Relaxed structures: Fm-3m Al(100) on Cmcm Nb2B3(010)

5 cells of Al(100) on 4 of Nb2B3(010), with [031] along [001]; the film is strained by +5.0% and −0.7% in the plane and −1.9% along its normal. The learned potential PET-MAD placed the film on the substrate, for up to three pairs of terminations. DFT then relaxed up to 6 Å on each side of the interface, with the rest of the substrate held and the rest of the film rigid, and the same atoms of each slab alone.

The interface (Al30B48Nb32), relaxed in r2SCAN+rVV10:
110
Lattice="6.2466 0 0 0 6.6035 0 0 0 43.2" pbc="T T F"
Nb 0.782 1.65 6.773
Nb 3.905 1.65 6.773
Nb 0.782 4.951 6.773
Nb 3.905 4.951 6.773
B 2.344 3.297 7.471
B 5.467 3.297 7.471
B 2.344 6.599 7.471
B 5.467 6.599 7.471
B 0.781 3.3 8.412
B 3.905 3.3 8.412
B 0.781 6.601 8.412
B 3.905 6.601 8.412
Nb 2.342 1.649 9.329
Nb 5.465 1.649 9.329
Nb 2.342 4.951 9.329
Nb 5.465 4.951 9.329
B 0.78 3.3 10.21
B 3.903 3.3 10.21
B 0.78 6.602 10.21
B 3.903 6.602 10.21
B 2.342 3.3 11.107
B 5.465 3.3 11.107
B 2.342 6.602 11.107
B 5.465 6.602 11.107
Nb 0.781 1.651 11.982
Nb 3.904 1.651 11.982
Nb 0.781 4.953 11.982
Nb 3.904 4.953 11.982
B 2.342 0 12.893
B 5.466 0 12.893
B 2.342 3.302 12.893
B 5.466 3.302 12.893
B 0.781 0 13.856
B 3.904 0 13.856
B 0.781 3.302 13.856
B 3.904 3.302 13.856
Nb 2.342 1.651 14.583
Nb 5.466 1.651 14.583
Nb 2.342 4.953 14.583
Nb 5.466 4.953 14.583
Nb 0.781 0 16.433
Nb 3.904 0 16.433
Nb 0.781 3.302 16.433
Nb 3.904 3.302 16.433
B 2.342 1.651 17.16
B 5.466 1.651 17.16
B 2.342 4.953 17.16
B 5.466 4.953 17.16
B 0.781 1.651 18.123
B 3.904 1.651 18.123
B 0.781 4.953 18.123
B 3.904 4.953 18.123
Nb 2.342 0 19.034
Nb 5.466 0 19.034
Nb 2.342 3.302 19.034
Nb 5.466 3.302 19.034
B 0.779 1.649 19.93
B 3.905 1.65 19.93
B 0.78 4.954 19.93
B 3.905 4.954 19.93
B 2.342 1.648 20.823
B 5.465 1.65 20.826
B 2.343 4.956 20.822
B 5.466 4.954 20.826
Nb 0.781 -0.001 21.722
Nb 3.904 0.001 21.722
Nb 0.779 3.302 21.71
Nb 3.906 3.302 21.71
B 2.341 1.642 22.637
B 2.344 4.962 22.637
B 5.464 1.647 22.656
B 5.467 4.957 22.656
B 0.776 1.645 23.563
B 3.905 1.643 23.562
B 0.779 4.961 23.562
B 3.909 4.959 23.563
Nb 2.342 0 24.329
Nb 2.342 3.302 24.275
Nb 5.466 3.302 24.32
Nb 5.466 0 24.381
Al 0.88 1.801 26.061
Al 3.809 1.804 26.066
Al 0.876 4.799 26.067
Al 3.806 4.803 26.061
Al 5.466 0.001 27.097
Al 2.341 3.302 28.344
Al 3.483 0.781 28.613
Al 6.151 2.063 28.609
Al 4.776 4.545 28.611
Al 1.201 5.824 28.613
Al 5.465 0.002 30.471
Al 1.693 1.355 30.546
Al 4.19 2.637 30.526
Al 0.492 3.97 30.527
Al 2.989 5.252 30.548
Al 3.59 0.662 32.491
Al 6.089 1.983 32.491
Al 2.341 3.304 32.491
Al 4.84 4.624 32.491
Al 1.092 5.945 32.491
Al 1.715 1.32 34.468
Al 4.214 2.64 34.468
Al 0.466 3.961 34.468
Al 2.964 5.282 34.468
Al 5.463 6.602 34.468
Al 3.589 0.659 36.467
Al 6.088 1.98 36.467
Al 2.34 3.3 36.467
Al 4.838 4.621 36.467
Al 1.091 5.942 36.467

The strained slab of Fm-3m Al(100) alone (Al30), relaxed in r2SCAN+rVV10:
30
Lattice="6.2466 0 0 0 6.6035 0 0 0 23.04" pbc="T T F"
Al 5.463 0.002 6.55
Al 1.715 1.322 6.55
Al 4.214 2.643 6.55
Al 0.466 3.964 6.55
Al 2.965 5.284 6.55
Al 3.589 0.663 8.549
Al 6.088 1.983 8.549
Al 2.34 3.304 8.549
Al 4.838 4.625 8.549
Al 1.09 5.946 8.549
Al 5.464 0.004 10.524
Al 1.716 1.324 10.524
Al 4.215 2.645 10.524
Al 0.467 3.966 10.524
Al 2.965 5.287 10.524
Al 3.59 0.666 12.515
Al 6.089 1.986 12.515
Al 2.341 3.307 12.515
Al 4.84 4.628 12.515
Al 1.092 5.949 12.515
Al 5.463 0.002 14.491
Al 1.715 1.323 14.491
Al 4.213 2.644 14.491
Al 0.466 3.965 14.491
Al 2.964 5.285 14.491
Al 3.589 0.662 16.49
Al 6.088 1.983 16.49
Al 2.34 3.304 16.49
Al 4.838 4.625 16.49
Al 1.091 5.945 16.49
